Relaxed structures from a DFT study of perovskite SrHfO3 with 2 Nb for Hf and 1 Sr vacancy in 8 formula units; lowest arrangement found, stress-free

They can include metastable forms, forms that only their symmetry keeps from distorting, and reference structures, such as a clean host or a free molecule. Many lattices were held, and may come from another functional. Learned potentials proposed many of the starting structures, and made any amorphous part.

A crystal, started in the perovskite structure (6 Hf, 2 Nb, 24 O and 7 Sr atoms), loosely relaxed in PBEsol with the lattice free:
39
Lattice="8.0807 -0.0135 -0.0117 -0.0135 8.1091 -0.0019 -0.0117 -0.0019 8.0755" pbc="T T T"
O 2.2 2.114 0.019
O 0.046 2.197 1.742
O 1.813 0.03 1.763
O 4.027 6.435 1.753
Hf 6.045 1.97 1.95
O 6.003 3.99 1.862
Nb 2.019 1.995 1.957
Hf 2.045 6.001 1.956
Hf 6.025 6.026 1.954
O 3.991 1.769 2.239
O 2.157 3.955 2.299
O 0.005 5.887 2.319
O 6.313 8.076 2.262
O 1.748 1.766 3.951
O 6.233 2.196 4.045
Sr 4.098 3.895 3.986
Sr 0.03 3.988 3.983
O 5.672 5.831 4.002
O 2.242 6.357 3.985
Sr 0.092 7.913 3.998
Sr 4.126 7.954 3.991
O 2.159 4.01 5.62
O 8.052 5.853 5.664
O 6.309 0.009 5.76
O 4.09 1.758 5.772
Hf 2.027 2.016 6.022
Nb 6.059 1.975 6.019
Hf 2.034 6.011 6.032
Hf 6.016 6.009 6.029
O 5.933 3.932 6.165
O 4.027 6.437 6.229
O 1.761 8.1 6.237
O 8.035 2.203 6.258
Sr -0.006 0.004 8.03
Sr 3.912 0.031 8.02
O 5.921 1.626 7.978
Sr 7.932 4.084 8.046
O 1.6 5.886 8.036
O 6.421 6.231 8.025

A crystal, started in the perovskite structure (6 Hf, 2 Nb, 24 O and 7 Sr atoms), relaxed in PBEsol with the lattice free:
39
Lattice="8.0683 -0.0112 -0.0139 -0.0112 8.0849 0.0033 -0.0139 0.0033 8.1083" pbc="T T T"
O 2.426 1.898 0.011
O 6.205 6.124 0.019
O 5.731 1.889 0.07
Sr 4.061 4.004 0.069
Sr 4.031 8.023 0.156
O 1.7 4.049 1.815
O 6.329 3.991 1.84
O 4.023 5.84 1.792
O 8.003 1.791 1.921
Hf 2.013 2.017 2.014
Nb 6.077 2.022 2.034
Hf 6.068 6.082 2.05
Hf 1.993 6.077 2.06
O 2.339 0.006 2.267
O 5.758 0.057 2.251
O 4.09 2.343 2.262
O -0.006 6.238 2.492
Sr 0.009 0.128 4.008
O 6.27 2.229 4.006
Sr 0.011 4.059 4.005
O 1.784 2.241 4.061
O 2.287 5.84 4.13
O 5.734 5.816 4.073
Sr 4.04 3.962 4.202
Sr 4.032 7.996 4.167
O 6.243 0.007 5.715
O 4.034 1.821 5.775
O 1.815 8.034 5.79
O 0.055 5.762 5.888
Hf 1.999 1.998 6.128
Hf 6.069 1.997 6.136
Nb 2.008 6.09 6.13
Hf 6.072 6.095 6.106
O 0.001 2.422 6.27
O 5.737 4.043 6.256
O 2.308 4.107 6.266
O 3.977 6.397 6.31
Sr 8.042 4.168 8.044
O 1.842 6.18 8.064

A crystal, started in the perovskite structure (6 Hf, 2 Nb, 24 O and 7 Sr atoms), relaxed in r2SCAN+rVV10 with the lattice free:
39
Lattice="8.0772 -0.0098 -0.0124 -0.0098 8.0942 0.0101 -0.0123 0.0101 8.1157" pbc="T T T"
O 2.411 1.914 0.014
O 6.206 6.129 0.025
O 5.747 1.906 0.072
Sr 4.061 4.022 0.066
Sr 4.037 8.042 0.14
O 1.726 4.055 1.84
O 4.03 5.855 1.816
O 8.014 1.812 1.919
O 6.32 3.999 1.86
Hf 2.016 2.019 2.019
Nb 6.086 2.023 2.034
Hf 1.996 6.09 2.062
Hf 6.077 6.094 2.054
O 5.776 0.06 2.248
O 2.331 0.008 2.263
O 4.094 2.325 2.266
O -0.004 6.237 2.478
Sr 0.01 0.113 4.021
O 6.272 2.222 4.013
Sr 0.012 4.066 4.019
O 1.794 2.23 4.069
O 5.762 5.846 4.082
O 2.279 5.868 4.139
Sr 4.047 3.984 4.191
Sr 4.039 8.025 4.168
O 6.241 0.013 5.747
O 4.039 1.831 5.805
O 1.829 8.049 5.821
O 0.056 5.787 5.896
Hf 2.001 2.009 6.136
Hf 6.078 2.006 6.141
Nb 2.007 6.104 6.14
Hf 6.081 6.107 6.119
O 0.002 2.415 6.271
O 2.297 4.117 6.266
O 5.762 4.055 6.257
O 3.984 6.388 6.316
Sr 8.054 4.16 8.07
O 1.853 6.184 8.078

A crystal, started in the perovskite structure (6 Hf, 2 Nb, 24 O and 7 Sr atoms), relaxed in LDA with the lattice free:
39
Lattice="8.0005 -0.0108 -0.0135 -0.0108 8.0155 0.0015 -0.0134 0.0015 8.0435" pbc="T T T"
O 2.429 1.869 0.009
O 6.156 6.085 0.019
O 5.668 1.86 0.068
Sr 4.026 3.963 0.074
Sr 4 7.939 0.167
O 1.669 4.014 1.782
O 6.295 3.959 1.808
O 3.989 5.781 1.772
O 7.939 1.76 1.907
Hf 1.995 2.001 1.995
Nb 6.022 2.006 2.017
Hf 1.974 6.024 2.043
Hf 6.019 6.028 2.038
O 5.698 0.056 2.247
O 4.056 2.343 2.244
O 2.333 0.006 2.262
O -0.005 6.191 2.499
Sr 0.011 0.145 3.967
O 1.77 2.241 4.027
O 6.221 2.226 3.974
Sr 0.01 4.026 3.966
O 5.671 5.745 4.041
O 2.279 5.771 4.098
Sr 3.998 7.913 4.138
Sr 4.003 3.914 4.179
O 6.197 0.006 5.641
O 4.001 1.8 5.711
O 1.793 7.965 5.717
O 0.053 5.697 5.838
Hf 1.983 1.977 6.08
Hf 6.017 1.976 6.088
Nb 1.992 6.035 6.077
Hf 6.021 6.042 6.054
O 0.002 2.416 6.217
O 5.677 4.007 6.221
O 2.301 4.069 6.231
O 3.946 6.357 6.264
Sr 7.972 4.144 7.969
O 1.821 6.138 8.002
